Relaxed surfaces of NiSi2 (Fm-3m)

Miller indices refer to the conventional cell with roughly a = 5.4 Å. A slab's termination, or an adsorbate's site, needn't be the most stable one. Unless it was free, the lattice is the bulk crystal's, which may come from another functional.

A (111) slab with C added as an adsorbate (1 C, 9 Ni and 18 Si atoms), relaxed in RPBE with the first 15 atoms held:
28
Lattice="0 6.7107 0 -5.8117 3.3554 0 0 0 21.8887" pbc="T T F"
Si -1.937 1.118 5.867
Si -3.874 4.474 5.867
Si 0 4.474 5.867
Ni 0 0 6.574
Ni -1.937 3.355 6.574
Ni -3.874 6.711 6.574
Si -3.874 2.237 7.299
Si 0 2.237 7.299
Si -1.937 5.592 7.299
Si 0 0 8.905
Si -1.937 3.355 8.905
Si -3.874 6.711 8.905
Ni -3.874 2.237 9.694
Ni 0 2.237 9.694
Ni -1.937 5.592 9.694
Si -1.937 1.118 10.319
Si -3.875 4.474 10.679
Si -0.001 4.474 10.679
Si -3.917 2.262 12.157
Si -1.94 5.548 12.156
Si -5.775 5.617 12.156
Ni -1.94 1.12 12.45
Ni -3.878 4.476 13.067
Ni -0.004 4.476 13.067
Si -0.318 0.184 13.901
Si -1.94 2.993 13.901
Si -3.562 6.894 13.901
C -1.94 1.12 14.519

A (111) slab with C added as an adsorbate (1 C, 9 Ni and 18 Si atoms), relaxed in RPBE with the first 15 atoms held:
28
Lattice="0 6.7107 0 -5.8117 3.3554 0 0 0 21.8887" pbc="T T F"
Si -1.937 1.118 5.867
Si -3.874 4.474 5.867
Si 0 4.474 5.867
Ni 0 0 6.574
Ni -1.937 3.355 6.574
Ni -3.874 6.711 6.574
Si -3.874 2.237 7.299
Si 0 2.237 7.299
Si -1.937 5.592 7.299
Si 0 0 8.905
Si -1.937 3.355 8.905
Si -3.874 6.711 8.905
Ni -3.874 2.237 9.694
Ni 0 2.237 9.694
Ni -1.937 5.592 9.694
Si -3.856 4.463 10.452
Si -0.001 4.501 10.565
Si -1.961 7.817 10.565
Si -1.915 5.584 12.053
Si -3.856 8.932 12.053
Si -5.811 5.592 12.324
Ni -3.755 4.405 12.703
Ni -1.984 7.754 12.91
Ni -5.77 7.908 12.91
Si -1.89 3.328 13.592
Si -5.797 3.476 13.875
Si -3.972 6.638 13.875
C -4.826 5.023 14.203

A (111) slab (9 Ni and 18 Si atoms), relaxed in RPBE with the first 15 atoms held:
27
Lattice="0 6.7107 0 -5.8117 3.3554 0 0 0 21.8887" pbc="T T F"
Si -1.937 1.118 5.867
Si -3.874 4.474 5.867
Si 0 4.474 5.867
Ni 0 0 6.574
Ni -1.937 3.355 6.574
Ni -3.874 6.711 6.574
Si -3.874 2.237 7.299
Si 0 2.237 7.299
Si -1.937 5.592 7.299
Si 0 0 8.905
Si -1.937 3.355 8.905
Si -3.874 6.711 8.905
Ni -3.874 2.237 9.694
Ni 0 2.237 9.694
Ni -1.937 5.592 9.694
Si -1.937 1.118 10.492
Si -3.874 4.474 10.492
Si 0 4.474 10.492
Si -3.875 2.237 12.09
Si 0 2.237 12.09
Si -1.938 5.593 12.09
Ni -1.938 1.119 12.818
Ni -3.875 4.474 12.818
Ni 0 4.474 12.818
Si 0 0 13.536
Si -1.938 3.356 13.536
Si -3.875 6.711 13.536
